Relaxed structures from a DFT study of these cases:
- a Ga vacancy with added H near the interface of amorphous SiO2 on amorphous InGaZnO4 (model 2)
- a Ga vacancy near the interface of amorphous SiO2 on amorphous InGaZnO4 (model 2)

They can include metastable forms and reference structures, such as a clean host or a free molecule. Learned potentials proposed many of the starting structures, and made any amorphous part.

A periodic cell (Ga19HIn20O150Si35Zn20, charge +2, net moment 2 μB), relaxed in r2SCAN:
245
Lattice="11 0 0 0 11 0 0 0 26.7144" pbc="T T T"
O 3.459 9.143 0.047
In 8.332 5.796 0.069
In 0.017 9.039 0.071
O 6.959 1.476 0.213
Zn 8.984 1.242 0.259
Zn 10.673 3.572 0.626
O 7.206 3.97 0.573
O 6.622 6.924 0.72
Zn 5.847 0.168 0.941
O 6.754 9.488 0.937
O 9.702 10.611 1.044
Ga 2.536 10.555 1.085
Zn 2.672 7.62 1.197
O 9.745 7.862 1.301
Zn 2.294 2.625 1.675
O 3.918 6.289 1.699
O 4.211 0.056 1.82
O 9.527 2.437 1.846
O 1.466 9.209 1.826
O 0.957 4.128 2.027
O 1.597 0.897 2.142
O 9.028 5.385 2.096
In 8.457 9.211 2.264
Zn 10.683 6.576 2.358
Zn 10.587 0.754 2.476
In 7.871 3.486 2.617
In 5.689 6.691 2.594
O 3.427 3.367 2.982
O 1.456 6.876 2.961
In 2.795 5.303 3.199
O 6.532 2.138 3.481
O 7.426 7.706 3.454
Ga 4.584 10.322 3.501
O 9.154 10.77 3.488
O 6.735 5.127 3.669
Ga 1.644 8.611 3.653
O 3.557 8.812 3.739
In 0.03 3.616 3.809
O 6.405 10.339 3.845
Ga 8.464 6.032 3.854
Zn 4.717 2.505 4.042
Zn 1.916 0.798 4.181
O 0.188 1.642 4.298
O 9.123 4.083 4.426
O 4.413 6.299 4.424
O 10.039 6.789 4.421
O 3.834 0.683 4.527
O 0.929 10.037 4.64
Ga 7.129 0.87 4.67
O 1.49 4.667 5.109
Zn 6.902 8.744 5.126
Zn 10.034 0.06 5.214
Ga 5.705 5.193 5.35
Ga 3.74 7.763 5.473
O 4.503 3.73 5.635
O 1.813 7.81 5.571
O 8.617 1.373 5.677
O 5.043 9.089 5.99
In 0.202 6.371 6.134
O 6.656 6.798 6.088
O 8.387 9.641 6.051
Ga 2.722 3.709 6.173
O 6.14 1.065 6.371
O 6.983 4.248 6.444
O 2.509 1.869 6.532
In 9.048 3.329 6.477
Ga 1.113 9.494 6.476
In 4.262 0.127 6.555
O 0.004 0.015 6.943
O 4.036 6.718 7.049
O 9.501 5.369 7.054
Ga 7.724 5.864 7.294
O 2.682 9.939 7.322
Zn 7.883 0.492 7.393
O 10.928 3.049 7.448
O 10.862 8.369 7.437
Ga 0.911 1.497 7.479
Zn 6.143 2.809 7.47
Zn 5.62 7.809 7.507
Ga 9.055 8.882 7.566
O 2.713 4.201 7.97
O 8.013 2.363 8.213
O 1.088 6.191 8.151
Ga 2.993 6.089 8.391
O 8.181 7.47 8.35
O 4.449 0.629 8.672
Zn 3.365 2.429 8.66
Zn 0.629 4.357 8.734
O 8.416 10.191 8.775
O 7.096 5.325 8.998
O 5.454 8.802 9.07
O 1.71 1.517 9.177
O 5.194 3.069 9.233
Ga 0.635 7.839 9.223
In 3.557 9.704 9.218
O 2.568 7.779 9.566
Ga 8.663 6.182 9.829
Ga 8.585 2.767 9.921
O 4.136 5.812 9.862
Ga 5.632 4.745 9.952
O 0.557 9.615 10.006
Zn 9.914 10.645 9.993
O 9.97 1.575 10.247
O 10.302 7.095 10.233
In 7.095 9.011 10.287
O 9.22 4.45 10.395
In 5.288 1.236 10.554
Ga 0.71 2.131 10.585
O 0.951 3.951 10.669
O 7.314 2.105 11.146
O 3.561 10.595 11.123
Ga 3.638 7.067 11.182
O 7.855 7.213 11.165
O 8.838 9.809 11.501
O 6.184 10.564 11.45
H 2.332 4.864 11.639
O 6.07 4.795 11.702
In 1.601 10.113 11.748
Zn 10.553 4.768 11.836
O 3.95 2.556 11.919
O 5.218 7.803 11.947
O 1.034 1.14 12.085
O 2.738 5.543 12.23
In 9.68 7.986 12.225
O 2.631 8.197 12.311
In 7.836 0.422 12.464
Zn 6.839 3.353 12.746
In 6.721 6.436 12.796
O 4.523 3.204 12.911
O 10.721 6.328 12.888
In 4.438 9.586 12.855
Zn 1.424 6.973 13.255
O 0.271 9.191 13.28
O 10.278 3.552 13.625
O 6.537 1.648 13.659
O 7.951 4.74 13.666
O 9.405 0.746 13.823
O 8.21 7.608 13.806
O 2.526 10.412 13.829
In 0.471 1.903 13.872
In 3.473 4.83 14.084
O 5.675 10.329 14.312
O 5.237 6.093 14.351
Si 1.217 9.774 14.493
O 2.21 2.944 14.569
Si 9.106 4.136 14.635
Si 5.79 0.832 14.866
O 2.233 6.279 15.026
O 0.335 0.006 15.185
Si 9.653 10.949 15.213
O 4.317 1.418 15.254
Si 8.161 8.107 15.341
O 8.889 9.556 15.292
O 8.347 2.969 15.472
O 4.013 8.09 15.599
O 1.421 8.675 15.641
Si 5.293 7.093 15.658
O 6.59 8.021 15.734
Si 3.211 2.443 15.759
O 9.813 5.038 15.797
Si 2.526 7.556 16.012
O 4.02 3.887 16.068
O 6.71 1.03 16.202
O 9.303 0.795 16.519
O 8.91 7.304 16.509
Si 8.067 1.834 16.579
O 5.158 6.109 16.936
O 2.365 1.976 17.015
Si 9.362 5.88 17.115
Si 4.725 4.628 17.386
O 2.489 7.357 17.598
O 5.969 3.764 17.873
O 8.169 5.123 17.909
O 8.118 2.449 18.064
O 10.517 6.161 18.202
O 0.463 0.716 18.282
Si 1.744 1.711 18.48
Si 7.446 3.83 18.555
O 3.647 4.667 18.562
O 1.266 3.091 19.167
Si 2.556 7.804 19.161
O 9.812 9.679 19.309
O 2.878 0.972 19.375
O 3.004 9.335 19.397
Si 10.757 10.993 19.554
Si 10.842 6.494 19.764
O 1.118 7.478 19.797
O 3.626 6.894 19.933
Si 3.783 5.304 20.064
O 7.422 3.87 20.163
Si 2.594 10.641 20.274
O 9.86 1.079 20.367
O 0.115 5.068 20.505
O 9.695 7.354 20.536
O 1.003 10.562 20.51
Si 1.216 3.874 20.59
O 5.237 5.116 20.666
Si 9.28 8.915 20.683
O 2.642 4.571 20.926
O 7.692 8.973 21.04
Si 6.493 4.426 21.378
O 0.965 2.759 21.736
O 3.297 10.799 21.704
Si 9.361 0.546 21.82
O 7.74 0.488 21.905
O 9.841 9.945 21.872
Si 7.193 9.976 22.241
O 5.901 3.219 22.278
O 7.277 5.512 22.254
O 5.603 9.849 22.281
Si 4.357 10.655 22.902
O 9.995 1.497 22.957
Si 0.423 2.243 23.16
O 9.558 4.989 23.398
O 8.805 7.412 23.415
O 4.903 1.074 23.451
Si 8.208 5.894 23.519
Si 5.316 2.617 23.638
O 7.778 9.726 23.744
O 1.337 1.216 24.046
O 3.948 3.351 24.19
O 0.438 3.491 24.177
O 3.718 9.854 24.155
O 0.893 6.018 24.293
Si 8.818 8.681 24.418
Si 10.73 4.897 24.479
O 6.45 2.829 24.794
O 3.204 7.333 24.809
O 7.484 5.647 24.917
O 10.236 9.239 24.899
Si 3.935 8.712 25.274
Si 2.026 6.378 25.39
O 5.536 8.46 25.425
Si 1.144 1.297 25.662
Si 3.438 3.53 25.709
O 8.109 8.183 25.824
O 2.717 4.959 25.914
O 10.176 4.918 26.033
O 10.734 1.882 26.214
O 2.341 2.376 26.26
O 1.445 10.841 26.298
Si 6.333 2.929 26.406
Si 6.666 8.281 26.54
O 1.289 7.171 26.6
O 4.722 3.187 26.692

A periodic cell (Ga19HIn20O150Si35Zn20), relaxed in r2SCAN:
245
Lattice="11 0 0 0 11 0 0 0 26.7144" pbc="T T T"
In 8.331 5.799 0.082
O 3.464 9.139 0.056
In 10.969 9.078 0.092
O 6.954 1.468 0.2
Zn 8.995 1.213 0.257
Zn 10.689 3.573 0.641
O 7.211 3.968 0.554
O 6.618 6.93 0.713
O 6.772 9.505 0.922
Zn 5.862 0.184 1.01
O 9.715 10.602 1.017
Ga 2.524 10.557 1.095
Zn 2.651 7.618 1.215
O 9.721 7.888 1.338
Zn 2.326 2.607 1.74
O 3.93 6.309 1.701
O 4.195 0.064 1.823
O 9.513 2.457 1.817
O 1.456 9.204 1.825
O 0.986 4.11 2.038
O 1.587 0.893 2.138
O 9.034 5.388 2.087
In 8.471 9.306 2.298
Zn 10.676 6.612 2.376
Zn 10.522 0.79 2.479
In 7.87 3.494 2.622
In 5.696 6.727 2.605
O 3.519 3.38 2.967
O 1.465 6.87 2.958
In 2.825 5.299 3.208
O 6.576 2.083 3.44
O 7.444 7.716 3.452
Ga 4.547 10.332 3.517
O 8.93 10.912 3.581
O 6.73 5.136 3.657
Ga 1.624 8.612 3.661
O 3.527 8.818 3.74
In 0.041 3.66 3.835
O 6.352 10.288 3.795
Ga 8.466 6.045 3.851
Zn 4.782 2.476 4.077
Zn 1.904 0.801 4.165
O 0.212 1.693 4.314
O 9.122 4.112 4.418
O 4.418 6.325 4.424
O 10.047 6.801 4.415
O 3.808 0.697 4.533
Ga 7.356 0.757 4.496
O 0.9 10.048 4.626
O 1.518 4.69 5.103
Zn 6.876 8.752 5.128
Zn 10.078 0.18 5.205
Ga 5.71 5.209 5.351
Ga 3.725 7.784 5.479
O 4.506 3.752 5.618
O 1.794 7.83 5.572
O 8.629 1.434 5.729
O 5.024 9.096 5.993
O 6.646 6.81 6.089
O 8.289 9.666 6.11
Ga 2.735 3.728 6.186
In 0.187 6.405 6.152
O 6.149 1.069 6.321
O 6.99 4.268 6.433
In 9.044 3.345 6.503
Ga 1.103 9.53 6.479
In 4.291 0.155 6.569
O 2.535 1.897 6.563
O 0.024 0.043 6.96
O 9.495 5.39 7.039
O 4.02 6.736 7.045
Ga 7.714 5.875 7.303
O 2.69 9.958 7.307
Zn 7.836 0.496 7.358
Zn 6.159 2.785 7.42
O 10.948 3.082 7.442
O 10.841 8.397 7.428
Ga 0.925 1.527 7.489
Zn 5.615 7.818 7.512
Ga 9.028 8.915 7.579
O 2.696 4.236 7.974
O 8.017 2.385 8.237
O 1.07 6.219 8.158
O 8.19 7.478 8.348
Ga 2.979 6.117 8.392
O 4.452 0.64 8.709
Zn 3.375 2.456 8.677
Zn 0.623 4.377 8.748
O 8.401 10.222 8.8
O 7.071 5.362 8.999
O 5.204 3.103 9.126
O 5.455 8.807 9.076
O 1.712 1.547 9.19
Ga 0.617 7.869 9.222
In 3.566 9.73 9.213
O 2.553 7.813 9.555
O 4.133 5.849 9.846
Ga 8.63 6.217 9.836
Ga 8.551 2.801 9.95
Ga 5.596 4.726 9.948
O 0.53 9.643 9.997
Zn 9.898 10.693 9.997
O 10.296 7.12 10.244
O 9.956 1.617 10.285
In 7.079 9.086 10.305
O 9.214 4.491 10.382
In 5.217 1.323 10.635
Ga 0.712 2.148 10.601
O 0.932 3.969 10.677
O 3.536 10.568 11.136
O 7.299 2.151 11.189
Ga 3.629 7.086 11.172
O 7.857 7.283 11.168
O 8.832 9.858 11.523
O 6.161 10.617 11.482
H 2.375 4.839 11.587
O 4.123 2.843 11.67
O 6.125 4.856 11.659
In 1.585 10.104 11.741
Zn 10.525 4.779 11.837
O 5.199 7.823 11.954
O 1.025 1.133 12.087
O 2.737 5.535 12.186
In 9.685 8.015 12.221
O 2.587 8.171 12.312
In 7.856 0.487 12.46
Zn 6.611 3.364 12.808
In 6.736 6.455 12.777
O 10.697 6.334 12.904
In 4.435 9.602 12.853
O 4.549 3.105 13.059
Zn 1.444 6.868 13.229
O 0.227 9.238 13.254
O 10.228 3.539 13.609
O 6.584 1.599 13.738
O 7.875 4.72 13.719
O 8.212 7.613 13.82
O 2.52 10.376 13.842
O 9.449 0.737 13.864
In 0.441 1.889 13.869
In 3.607 4.75 13.957
O 5.283 6.114 14.341
O 5.656 10.276 14.357
Si 1.206 9.726 14.476
O 2.161 2.861 14.593
Si 9.059 4.106 14.628
Si 5.794 0.777 14.907
O 2.324 6.174 14.979
O 0.351 10.925 15.249
Si 9.68 10.921 15.246
O 4.324 1.341 15.335
O 8.879 9.548 15.33
Si 8.161 8.098 15.356
O 8.345 2.934 15.503
O 1.4 8.543 15.547
O 4.018 8.064 15.618
Si 3.209 2.399 15.739
Si 5.307 7.078 15.659
O 9.791 5.004 15.793
O 6.601 8.007 15.789
O 4.032 3.842 16.035
Si 2.537 7.468 15.953
O 6.72 0.967 16.253
O 8.922 7.286 16.517
O 9.322 0.771 16.553
Si 8.071 1.792 16.597
O 5.159 6.071 16.925
O 2.399 1.975 17.045
Si 9.354 5.85 17.103
Si 4.721 4.583 17.345
O 2.448 7.304 17.551
O 5.967 3.731 17.861
O 8.162 5.104 17.915
O 8.12 2.42 18.084
O 10.51 6.119 18.2
O 0.485 0.695 18.287
Si 1.764 1.696 18.484
Si 7.438 3.804 18.546
O 3.656 4.622 18.541
Si 2.546 7.771 19.101
O 1.266 3.069 19.177
O 2.988 9.307 19.342
O 9.813 9.667 19.304
O 2.883 0.95 19.398
Si 10.77 10.973 19.548
Si 10.841 6.469 19.751
O 1.122 7.447 19.776
O 3.631 6.875 19.871
Si 3.789 5.286 20.026
O 7.407 3.85 20.158
Si 2.597 10.596 20.256
O 9.884 1.064 20.367
O 0.114 5.051 20.51
O 9.703 7.342 20.526
O 1.008 10.517 20.504
Si 1.222 3.862 20.591
O 5.234 5.118 20.659
Si 9.288 8.902 20.679
O 2.646 4.573 20.906
O 7.702 8.966 21.041
Si 6.482 4.411 21.37
O 0.985 2.75 21.741
O 3.31 10.716 21.685
Si 9.382 0.534 21.819
O 7.76 0.48 21.9
O 9.855 9.931 21.865
O 5.878 3.209 22.268
O 7.275 5.485 22.252
O 5.626 9.841 22.296
Si 7.216 9.968 22.251
Si 4.36 10.63 22.9
O 10.014 1.488 22.953
Si 0.439 2.242 23.169
O 4.875 1.072 23.416
O 9.566 4.993 23.395
O 8.772 7.403 23.389
Si 8.204 5.879 23.519
Si 5.299 2.609 23.634
O 7.813 9.729 23.746
O 1.355 1.222 24.049
O 3.939 3.348 24.189
O 0.445 3.501 24.164
O 3.727 9.842 24.158
O 0.9 6.02 24.292
Si 8.838 8.657 24.415
Si 10.736 4.902 24.484
O 6.442 2.809 24.779
O 3.209 7.333 24.813
O 7.49 5.629 24.917
O 10.273 9.165 24.868
Si 3.943 8.707 25.291
Si 2.024 6.385 25.401
O 5.547 8.462 25.424
Si 1.159 1.303 25.673
Si 3.438 3.531 25.717
O 8.116 8.168 25.813
O 2.72 4.963 25.91
O 10.18 4.918 26.032
O 10.746 1.896 26.197
O 2.352 2.379 26.261
O 1.462 10.843 26.286
Si 6.34 2.921 26.399
Si 6.679 8.292 26.546
O 1.282 7.173 26.602
O 4.732 3.195 26.68

A periodic cell (Ga19HIn20O150Si35Zn20, charge +1, net moment 1 μB), relaxed in r2SCAN:
245
Lattice="11 0 0 0 11 0 0 0 26.7144" pbc="T T T"
O 3.461 9.134 0.049
In 8.349 5.819 0.088
In 10.966 9.069 0.07
Zn 8.999 1.214 0.249
O 6.961 1.484 0.205
Zn 10.701 3.571 0.629
O 7.214 3.985 0.566
O 6.621 6.935 0.713
O 6.756 9.507 0.919
Zn 5.851 0.189 0.967
O 9.711 10.594 1.006
Ga 2.52 10.549 1.079
Zn 2.654 7.614 1.202
O 9.713 7.868 1.314
Zn 2.34 2.597 1.724
O 3.925 6.301 1.701
O 4.193 0.067 1.806
O 9.532 2.459 1.832
O 1.454 9.197 1.819
O 1 4.106 2.032
O 1.584 0.887 2.13
O 9.041 5.385 2.101
In 8.466 9.294 2.273
Zn 10.674 6.614 2.374
Zn 10.53 0.772 2.458
In 7.873 3.496 2.614
In 5.696 6.712 2.597
O 3.503 3.36 2.993
O 1.458 6.863 2.966
In 2.813 5.285 3.191
O 6.583 2.084 3.439
O 7.44 7.711 3.447
Ga 4.548 10.327 3.49
Ga 1.628 8.608 3.649
O 8.939 10.891 3.572
O 6.733 5.13 3.666
O 3.531 8.811 3.739
In 0.028 3.638 3.806
O 6.347 10.284 3.804
Ga 8.465 6.045 3.853
Zn 1.906 0.789 4.141
Zn 4.79 2.465 4.079
O 0.221 1.683 4.326
O 9.126 4.107 4.432
O 4.414 6.304 4.426
O 10.037 6.807 4.431
O 3.806 0.685 4.522
Ga 7.379 0.747 4.457
O 0.904 10.036 4.625
O 1.501 4.673 5.113
Zn 6.873 8.743 5.112
Zn 10.093 0.179 5.191
Ga 5.709 5.197 5.352
Ga 3.722 7.762 5.471
O 4.515 3.73 5.64
O 1.796 7.816 5.578
O 8.625 1.416 5.718
O 5.021 9.073 5.995
In 0.194 6.376 6.14
O 6.653 6.8 6.096
O 8.269 9.65 6.123
Ga 2.734 3.715 6.173
O 6.133 1.066 6.341
In 4.291 0.12 6.538
In 9.04 3.329 6.495
O 6.981 4.26 6.457
Ga 1.102 9.507 6.471
O 2.541 1.885 6.587
O 0.017 0.016 6.962
O 9.499 5.373 7.072
O 4.025 6.719 7.05
Zn 7.823 0.458 7.324
Ga 7.718 5.866 7.303
O 2.683 9.947 7.31
Zn 6.144 2.768 7.423
O 10.844 8.376 7.44
Ga 0.919 1.499 7.488
O 10.927 3.047 7.476
Zn 5.612 7.815 7.501
Ga 9.035 8.895 7.573
O 2.71 4.213 7.974
O 8 2.357 8.231
O 1.082 6.2 8.159
Ga 2.988 6.094 8.392
O 8.187 7.472 8.376
Zn 3.369 2.413 8.631
O 4.455 0.612 8.682
Zn 0.651 4.355 8.731
O 8.407 10.206 8.799
O 7.087 5.337 9.011
O 5.445 8.773 9.089
O 1.712 1.517 9.196
O 5.191 3.063 9.225
Ga 0.621 7.841 9.219
In 3.557 9.702 9.202
O 2.561 7.784 9.571
Ga 8.657 6.184 9.836
Ga 8.579 2.769 9.917
Ga 5.622 4.737 9.944
O 4.125 5.809 9.87
O 0.543 9.613 10.012
Zn 9.913 10.663 9.981
O 9.964 1.586 10.294
O 10.31 7.081 10.254
In 7.118 9.027 10.257
O 9.198 4.453 10.42
In 5.304 1.237 10.531
Ga 0.711 2.138 10.592
O 0.949 3.96 10.682
O 3.557 10.58 11.122
O 7.309 2.108 11.157
Ga 3.627 7.072 11.176
O 7.853 7.226 11.173
O 8.848 9.815 11.512
O 6.186 10.561 11.452
H 2.315 4.856 11.638
O 6.057 4.793 11.703
In 1.598 10.108 11.742
Zn 10.547 4.784 11.829
O 3.959 2.544 11.931
O 5.197 7.789 11.973
O 1.049 1.141 12.091
O 2.724 5.534 12.231
In 9.678 7.988 12.225
O 2.612 8.189 12.314
In 7.847 0.427 12.453
Zn 6.834 3.351 12.74
In 6.715 6.437 12.786
In 4.446 9.593 12.838
O 4.532 3.193 12.923
O 10.705 6.326 12.913
Zn 1.417 6.96 13.245
O 0.263 9.201 13.284
O 10.274 3.55 13.634
O 6.552 1.64 13.67
O 7.941 4.735 13.676
O 9.411 0.745 13.833
O 8.204 7.603 13.813
O 2.53 10.406 13.834
In 0.466 1.899 13.868
In 3.48 4.827 14.071
O 5.666 10.322 14.322
O 5.243 6.084 14.361
Si 1.22 9.769 14.49
O 2.209 2.94 14.572
Si 9.101 4.131 14.637
Si 5.795 0.824 14.868
O 2.236 6.265 15.029
Si 9.659 10.943 15.218
O 0.34 10.998 15.197
O 4.325 1.419 15.258
Si 8.158 8.105 15.345
O 8.888 9.552 15.303
O 8.347 2.966 15.483
O 4.013 8.082 15.608
O 1.419 8.665 15.637
Si 5.295 7.088 15.663
O 6.588 8.02 15.747
Si 3.215 2.442 15.755
O 9.807 5.034 15.802
Si 2.524 7.546 16.008
O 4.022 3.886 16.067
O 6.711 1.019 16.211
O 9.306 0.788 16.526
O 8.904 7.3 16.517
Si 8.069 1.825 16.583
O 5.163 6.107 16.946
O 2.376 1.974 17.018
Si 9.36 5.877 17.118
Si 4.727 4.623 17.384
O 2.481 7.351 17.596
O 5.971 3.759 17.872
O 8.174 5.117 17.921
O 8.118 2.44 18.069
O 10.521 6.16 18.2
O 0.471 0.713 18.28
Si 1.752 1.709 18.48
Si 7.446 3.822 18.559
O 3.651 4.659 18.563
O 1.271 3.09 19.164
Si 2.556 7.8 19.157
O 9.817 9.678 19.3
O 2.884 0.969 19.377
O 3.006 9.331 19.393
Si 10.762 10.991 19.55
Si 10.842 6.492 19.762
O 1.121 7.473 19.801
O 3.63 6.891 19.925
Si 3.785 5.3 20.062
O 7.415 3.858 20.166
Si 2.599 10.636 20.275
O 9.867 1.079 20.36
O 0.112 5.064 20.5
O 9.694 7.356 20.526
O 1.008 10.557 20.506
Si 1.215 3.871 20.589
O 5.236 5.112 20.669
Si 9.281 8.917 20.675
O 2.639 4.574 20.923
O 7.693 8.981 21.029
Si 6.485 4.409 21.383
O 0.968 2.752 21.729
O 3.303 10.79 21.702
Si 9.367 0.548 21.815
O 7.746 0.493 21.892
O 9.847 9.947 21.859
Si 7.2 9.98 22.239
O 5.884 3.199 22.27
O 7.268 5.486 22.266
O 5.61 9.854 22.28
Si 4.359 10.649 22.909
O 10.002 1.497 22.951
Si 0.43 2.245 23.162
O 9.562 5 23.397
O 8.765 7.412 23.385
O 4.898 1.07 23.457
Si 8.202 5.888 23.527
Si 5.311 2.614 23.645
O 7.798 9.738 23.734
O 1.349 1.225 24.041
O 3.946 3.353 24.19
O 0.442 3.502 24.161
O 3.718 9.843 24.151
O 0.898 6.022 24.285
Si 8.826 8.671 24.404
Si 10.734 4.904 24.482
O 6.452 2.836 24.787
O 3.206 7.33 24.807
O 7.498 5.644 24.931
O 10.264 9.179 24.855
Si 3.938 8.706 25.281
Si 2.022 6.383 25.393
O 5.541 8.46 25.417
Si 1.159 1.302 25.664
Si 3.441 3.534 25.715
O 8.111 8.189 25.809
O 2.715 4.962 25.911
O 10.185 4.92 26.034
O 10.748 1.895 26.199
O 2.356 2.374 26.259
O 1.457 10.84 26.276
Si 6.344 2.939 26.405
Si 6.672 8.295 26.538
O 1.279 7.173 26.596
O 4.732 3.203 26.686

A periodic cell (Ga19HIn20O150Si35Zn20, charge -2), relaxed in r2SCAN:
245
Lattice="11 0 0 0 11 0 0 0 26.7144" pbc="T T T"
In 8.386 5.814 0.143
In 10.973 9.023 0.098
O 3.475 9.079 0.118
O 6.982 1.474 0.154
Zn 9.021 1.153 0.255
O 7.221 3.983 0.587
Zn 10.701 3.519 0.682
O 6.676 6.945 0.756
O 6.785 9.526 0.935
O 9.726 10.534 1.027
Zn 5.917 0.246 1.095
Ga 2.518 10.529 1.115
Zn 2.657 7.577 1.264
O 9.695 7.79 1.314
O 3.921 6.232 1.701
O 4.21 0.034 1.805
O 9.497 2.389 1.805
Zn 2.34 2.536 1.793
O 1.433 9.167 1.83
O 0.985 4.043 2.103
O 9.046 5.317 2.143
O 1.598 0.84 2.177
In 8.457 9.225 2.312
Zn 10.658 6.554 2.421
Zn 10.527 0.719 2.495
In 7.864 3.413 2.63
In 5.692 6.62 2.607
O 3.583 3.343 2.935
O 1.453 6.825 2.971
In 2.802 5.224 3.221
O 6.557 1.948 3.337
O 7.438 7.613 3.469
Ga 4.524 10.245 3.478
O 8.908 10.806 3.594
O 6.708 5.032 3.68
Ga 1.617 8.576 3.676
O 3.519 8.726 3.71
O 6.325 10.171 3.776
In 0.031 3.603 3.91
Ga 8.437 5.942 3.901
Zn 4.781 2.376 4.081
Zn 1.874 0.812 4.325
O 0.117 1.611 4.264
O 4.41 6.237 4.409
O 3.811 0.606 4.494
Ga 7.304 0.66 4.491
O 9.084 4.02 4.455
O 10.027 6.696 4.457
O 0.888 9.993 4.642
O 1.529 4.616 5.132
Zn 6.816 8.646 5.117
Zn 10.053 0.105 5.229
Ga 5.659 5.12 5.385
Ga 3.693 7.665 5.488
O 4.491 3.635 5.631
O 1.786 7.765 5.579
O 8.579 1.304 5.731
O 4.988 8.96 6.005
O 6.655 6.692 6.103
O 8.189 9.557 6.128
O 6.097 1.036 6.161
In 0.177 6.298 6.163
O 2.351 1.801 6.291
Ga 2.735 3.62 6.275
In 4.258 0.081 6.536
In 8.956 3.188 6.521
O 6.932 4.166 6.476
Ga 1.086 9.463 6.503
O 4.012 6.527 6.997
O -0.001 10.96 6.969
O 9.448 5.227 7.122
O 2.656 9.965 7.303
Zn 7.667 0.34 7.355
Zn 5.99 2.689 7.397
O 10.858 2.927 7.437
Ga 7.665 5.737 7.359
O 10.776 8.293 7.374
Ga 0.957 1.436 7.494
Zn 5.562 7.671 7.492
Ga 8.963 8.794 7.572
O 2.77 4.193 8.011
O 0.96 6.02 8.105
O 7.868 2.212 8.227
Ga 2.919 6.073 8.416
O 8.188 7.328 8.39
O 4.883 0.176 8.523
Zn 0.149 4.353 8.742
O 8.289 10.051 8.795
O 7.075 5.201 9.096
Ga 0.575 7.776 9.138
O 2.429 7.781 9.143
O 1.774 1.466 9.154
O 5.146 3.026 9.151
O 5.386 8.344 9.198
In 3.631 9.53 9.192
Zn 2.953 3.098 9.586
Ga 8.716 6.02 9.822
Ga 8.519 2.574 9.896
Ga 5.562 4.644 9.996
O 4.062 5.757 9.964
O 0.413 9.505 9.994
Zn 9.75 10.462 10.041
O 9.898 1.384 10.159
O 9.355 4.251 10.221
O 10.358 6.91 10.206
In 5.149 1.168 10.334
In 7.06 8.749 10.305
Ga 0.606 1.926 10.509
O 0.988 3.738 10.479
O 3.511 10.754 10.93
O 7.298 1.968 11.22
O 7.968 6.981 11.199
O 6.093 10.444 11.208
O 3.819 2.579 11.337
Ga 3.862 6.852 11.527
O 8.737 9.561 11.537
In 1.608 10.06 11.612
Zn 10.766 4.585 11.767
O 5.908 4.652 11.83
O 2.926 8.377 11.831
H 3.201 2.093 11.904
O 0.996 1.083 12.067
O 5.465 7.769 12.12
In 9.865 7.79 12.216
In 7.591 0.116 12.459
Zn 7.161 3.281 12.646
O 3.113 5.635 12.674
In 4.449 9.664 12.66
O 10.946 6.121 12.817
In 6.9 6.333 12.858
O 0.363 9.021 13.107
O 8.25 4.67 13.434
In 4.343 4.181 13.467
O 10.507 3.479 13.592
O 2.499 10.368 13.678
O 8.948 0.735 13.796
O 5.791 2.596 13.842
Zn 1.552 6.027 13.767
O 8.43 7.454 13.85
O 5.783 10.945 13.808
In 0.941 1.972 13.931
O 2.816 2.977 14.078
Si 1.183 9.707 14.347
O 5.545 5.85 14.371
Si 9.339 4.131 14.536
Si 5.556 1.267 14.785
O 0.147 10.883 14.868
Si 9.521 10.947 15.075
O 3.98 7.907 15.276
Si 8.152 8.066 15.316
O 8.812 9.526 15.289
O 4.109 1.281 15.445
O 8.492 3.067 15.418
Si 5.3 6.984 15.511
O 6.535 8.044 15.508
O 1.982 6.201 15.573
O 1.487 8.782 15.611
O 9.891 5.153 15.696
Si 3.027 2.509 15.831
O 6.703 1.24 15.946
O 1.408 2.183 15.865
O 3.996 3.945 16.009
Si 2.533 7.61 16.033
O 9.266 0.784 16.428
Si 8.094 1.894 16.445
O 8.768 7.285 16.58
O 5.167 6.168 16.896
Si 9.405 5.886 17.07
Si 4.655 4.671 17.298
O 3.098 2.237 17.516
O 2.802 7.804 17.613
O 5.939 3.88 17.873
O 8.298 5.041 17.893
O 8.037 2.424 17.971
O 10.561 6.246 18.149
O 0.746 0.842 18.349
Si 7.422 3.823 18.492
Si 2.015 1.893 18.61
O 3.658 4.871 18.554
O 1.309 3.224 19.241
Si 2.702 8.013 19.193
O 9.927 9.851 19.266
Si 10.908 0.147 19.541
O 3.118 9.517 19.601
Si 10.934 6.628 19.682
O 1.212 7.608 19.675
O 2.931 1.19 19.783
Si 3.844 5.451 20.048
O 3.707 7.053 20.005
O 7.411 3.848 20.12
O 9.95 1.204 20.347
O 0.197 5.247 20.509
O 9.79 7.508 20.454
Si 2.629 10.78 20.485
Si 1.287 4.037 20.624
Si 9.362 9.061 20.604
O 1.029 10.644 20.618
O 5.291 5.21 20.676
O 2.715 4.734 20.958
O 7.763 9.102 20.964
Si 6.508 4.42 21.343
Si 9.432 0.652 21.784
O 1.018 2.954 21.811
O 9.88 10.048 21.845
O 7.808 0.586 21.898
O 3.272 10.819 21.951
O 5.875 3.226 22.247
Si 7.275 10.059 22.211
O 7.331 5.433 22.282
O 5.677 9.932 22.292
O 10.058 1.585 22.94
Si 4.445 10.681 23.02
Si 0.487 2.322 23.186
O 8.771 7.408 23.383
O 9.602 4.994 23.455
Si 8.234 5.876 23.549
O 5.01 1.096 23.558
Si 5.355 2.663 23.652
O 7.865 9.764 23.703
O 1.381 1.253 24.043
O 3.97 3.367 24.197
O 0.481 3.509 24.271
O 0.915 6.032 24.32
O 3.845 9.876 24.28
Si 8.854 8.673 24.396
Si 10.763 4.91 24.55
O 6.504 2.932 24.778
O 3.217 7.343 24.82
O 10.303 9.14 24.862
O 7.546 5.666 24.968
Si 2.051 6.383 25.419
Si 3.975 8.684 25.355
O 5.565 8.387 25.468
Si 1.192 1.293 25.671
Si 3.462 3.524 25.728
O 8.13 8.23 25.808
O 2.749 4.961 25.92
O 10.22 4.917 26.101
O 10.774 1.854 26.221
O 2.377 2.372 26.269
O 1.507 10.828 26.273
Si 6.376 2.946 26.399
O 1.301 7.154 26.624
Si 6.712 8.301 26.574
O 4.763 3.183 26.677
